Relaxed surfaces of TaRhTe2 (Pmna)

Miller indices refer to the conventional cell with roughly a = 8.1 Å, b = 7.3 Å, c = 6.4 Å. A slab's termination, or an adsorbate's site, needn't be the most stable one. Unless it was free, the lattice is the bulk crystal's, which may come from another functional.

A (010) slab (8 Rh, 8 Ta and 16 Te atoms), relaxed in r2SCAN+rVV10 with the first 12 atoms held:
32
Lattice="6.407 0 0 0 8.0086 0 0 0 27.1776" pbc="T T F"
Rh 0.939 0 10.766
Rh 2.265 4.004 10.766
Te 4.708 0 11.58
Te 4.902 4.004 11.58
Te 1.602 2.002 12.287
Te 1.602 6.006 12.287
Te 4.805 2.002 14.89
Te 4.805 6.006 14.89
Te 1.699 0 15.597
Te 1.505 4.004 15.597
Rh 5.468 0 16.412
Rh 4.142 4.004 16.412
Te 4.805 2.002 7.458
Te 4.805 6.006 7.458
Te 1.701 0 8.126
Te 1.503 4.004 8.126
Rh 5.464 0 8.992
Rh 4.146 4.004 8.992
Ta 3.197 1.59 9.859
Ta 0.006 2.415 9.859
Ta 0.006 5.594 9.859
Ta 3.197 6.419 9.859
Ta 3.21 1.59 17.319
Ta 6.401 2.415 17.319
Ta 6.401 5.594 17.319
Ta 3.21 6.419 17.319
Rh 0.943 0 18.185
Rh 2.261 4.004 18.185
Te 4.706 0 19.052
Te 4.904 4.004 19.052
Te 1.602 2.002 19.719
Te 1.602 6.006 19.719
